Relaxed structures: Fm-3m MgS(100) on Fm-3m LaN(100)

5 cells of MgS(100) on 5 of LaN(100), with [03-1] along [01-3]; the film is strained by +2.1% and +2.1% in the plane and −1.0% along its normal. The learned potential PET-MAD placed the film on the substrate, for up to three pairs of terminations. DFT then relaxed up to 6 Å on each side of the interface, with the rest of the substrate held and the rest of the film rigid, and the same atoms of each slab alone.

The interface (45 La, 35 Mg, 45 N and 35 S atoms), relaxed in r2SCAN+rVV10:
160
Lattice="3.7406 7.4812 0 -7.4812 3.7406 0 0 0 53.76" pbc="T T F"
La -7.479 3.743 7.169
La -3.738 3.743 7.169
La 0.002 3.743 7.169
La -3.738 7.483 7.169
La 0.002 7.484 7.169
N -1.877 1.858 7.263
N -5.617 5.598 7.263
N -1.877 5.598 7.263
N 1.864 5.598 7.263
N -1.877 9.339 7.263
N -0.004 0.003 9.615
N -3.744 3.743 9.615
N -0.004 3.743 9.615
N -3.744 7.484 9.615
N -0.004 7.484 9.615
La -1.868 1.871 9.696
La -5.608 5.611 9.696
La -1.868 5.611 9.696
La 1.873 5.611 9.696
La -1.868 9.352 9.696
La 0 0 12.29
N -1.87 1.87 12.29
La -3.741 3.741 12.29
La 0 3.741 12.29
N -5.611 5.611 12.29
N -1.87 5.611 12.29
N 1.87 5.611 12.29
La -3.741 7.481 12.29
La 0 7.481 12.29
N -1.87 9.351 12.29
N 0 0 14.935
La -1.87 1.87 14.935
N -3.741 3.741 14.935
N 0 3.741 14.935
La -5.611 5.611 14.935
La -1.87 5.611 14.935
La 1.87 5.611 14.935
N -3.741 7.481 14.935
N 0 7.481 14.935
La -1.87 9.351 14.935
La 0 0 17.58
N -1.87 1.87 17.58
La -3.741 3.741 17.58
La 0 3.741 17.58
N -5.611 5.611 17.58
N -1.87 5.611 17.58
N 1.87 5.611 17.58
La -3.741 7.481 17.58
La 0 7.481 17.58
N -1.87 9.351 17.58
N 0 0 20.225
La -1.87 1.87 20.225
N -3.741 3.741 20.225
N 0 3.741 20.225
La -5.611 5.611 20.225
La -1.87 5.611 20.225
La 1.87 5.611 20.225
N -3.741 7.481 20.225
N 0 7.481 20.225
La -1.87 9.351 20.225
La 0 0 22.87
N -1.87 1.87 22.87
La -3.741 3.741 22.87
La 0 3.741 22.87
N -5.611 5.611 22.87
N -1.87 5.611 22.87
N 1.87 5.611 22.87
La -3.741 7.481 22.87
La 0 7.481 22.87
N -1.87 9.351 22.87
La -1.875 1.857 25.527
La -1.879 5.643 25.537
La 1.84 5.615 25.53
N -0.003 7.478 25.497
La -1.857 9.362 25.537
N 0.035 3.682 25.648
La -5.608 5.615 25.56
N -3.804 7.453 25.64
N -7.429 3.78 25.657
N -3.773 3.798 25.652
N -1.988 1.912 27.898
N -1.702 5.49 27.902
N 1.99 5.723 27.901
N -1.912 9.158 27.901
La -0.07 3.723 28.108
La -3.667 3.766 28.119
La -0.023 7.491 28.126
La -3.785 7.586 28.121
La -3.753 11.19 28.111
N -5.582 5.563 28.357
Mg -5.594 5.566 30.486
S -0.716 2.185 31.195
S -2.983 5.167 31.201
S -5.215 8.151 31.2
S -2.232 10.418 31.195
S 0.023 7.414 31.25
Mg -3.265 2.529 31.45
Mg -0.438 4.823 31.46
Mg 2.618 6.954 31.452
Mg -2.568 7.868 31.457
Mg -0.64 2.164 33.811
Mg -5.953 3.015 33.809
Mg -3.062 5.183 33.814
Mg -5.23 8.075 33.816
S -3.333 2.543 33.885
S -0.368 4.806 33.889
S -5.591 5.545 33.904
S 2.628 7.026 33.886
Mg 0.02 7.416 33.881
S -2.59 7.803 33.888
S -0.729 2.178 36.435
Mg -3.347 2.552 36.435
Mg -0.355 4.797 36.435
S -2.973 5.171 36.435
Mg -5.591 5.545 36.435
Mg 2.638 7.041 36.435
S 0.02 7.415 36.435
Mg -2.599 7.789 36.435
S -5.217 8.163 36.435
S -2.225 10.408 36.435
Mg -0.729 2.178 39
S -3.347 2.552 39
S -0.355 4.797 39
Mg -2.973 5.171 39
S -5.591 5.545 39
S 2.638 7.041 39
Mg 0.02 7.415 39
S -2.599 7.789 39
Mg -5.217 8.163 39
Mg -2.225 10.408 39
S -0.729 2.178 41.564
Mg -3.347 2.552 41.564
Mg -0.355 4.797 41.564
S -2.973 5.171 41.564
Mg -5.591 5.545 41.564
Mg 2.638 7.041 41.564
S 0.02 7.415 41.564
Mg -2.599 7.789 41.564
S -5.217 8.163 41.564
S -2.225 10.408 41.564
S -3.348 2.549 44.1
S -0.355 4.793 44.1
S -5.592 5.541 44.1
S 2.637 7.037 44.1
S -2.599 7.785 44.1
Mg -0.726 2.178 44.172
Mg -2.97 5.171 44.172
Mg 0.022 7.415 44.172
Mg -5.215 8.163 44.172
Mg -2.222 10.408 44.172
Mg -3.347 2.552 46.582
Mg -0.355 4.797 46.582
Mg -5.592 5.545 46.582
Mg 2.638 7.041 46.582
Mg -2.599 7.789 46.582
S -0.729 2.175 46.759
S -2.973 5.167 46.759
S 0.019 7.412 46.759
S -5.218 8.16 46.759
S -2.225 10.404 46.759

The strained slab of Fm-3m MgS(100) alone (35 Mg and 35 S atoms), relaxed in r2SCAN+rVV10:
70
Lattice="3.7406 7.4812 0 -7.4812 3.7406 0 0 0 28.8" pbc="T T F"
S -0.734 2.178 6.628
S -2.979 5.17 6.628
S 0.014 7.415 6.628
S -5.223 8.163 6.628
S -2.231 10.407 6.628
Mg -3.353 2.553 6.808
Mg -0.361 4.797 6.808
Mg -5.597 5.545 6.808
Mg 2.632 7.042 6.808
Mg -2.605 7.79 6.808
Mg -0.734 2.18 9.226
Mg -2.978 5.172 9.226
Mg 0.014 7.417 9.226
Mg -5.223 8.165 9.226
Mg -2.23 10.409 9.226
S -3.352 2.554 9.289
S -0.36 4.798 9.289
S -5.597 5.546 9.289
S 2.633 7.042 9.289
S -2.604 7.79 9.289
S -0.734 2.183 11.836
Mg -3.352 2.557 11.836
Mg -0.36 4.802 11.836
S -2.978 5.176 11.836
Mg -5.596 5.55 11.836
Mg 2.633 7.046 11.836
S 0.014 7.42 11.836
Mg -2.604 7.794 11.836
S -5.223 8.168 11.836
S -2.23 10.412 11.836
Mg -0.734 2.183 14.4
S -3.352 2.557 14.4
S -0.36 4.802 14.4
Mg -2.978 5.176 14.4
S -5.596 5.55 14.4
S 2.633 7.046 14.4
Mg 0.014 7.42 14.4
S -2.604 7.794 14.4
Mg -5.223 8.168 14.4
Mg -2.23 10.412 14.4
S -0.734 2.183 16.964
Mg -3.352 2.557 16.964
Mg -0.36 4.802 16.964
S -2.978 5.176 16.964
Mg -5.596 5.55 16.964
Mg 2.633 7.046 16.964
S 0.014 7.42 16.964
Mg -2.604 7.794 16.964
S -5.223 8.168 16.964
S -2.23 10.412 16.964
S -3.353 2.554 19.5
S -0.36 4.798 19.5
S -5.597 5.546 19.5
S 2.632 7.042 19.5
S -2.605 7.79 19.5
Mg -0.731 2.183 19.572
Mg -2.975 5.176 19.572
Mg 0.017 7.42 19.572
Mg -5.22 8.168 19.572
Mg -2.227 10.412 19.572
Mg -3.352 2.557 21.982
Mg -0.36 4.801 21.982
Mg -5.597 5.55 21.982
Mg 2.633 7.046 21.982
Mg -2.604 7.794 21.982
S -0.734 2.18 22.159
S -2.978 5.172 22.159
S 0.014 7.417 22.159
S -5.223 8.165 22.159
S -2.23 10.409 22.159
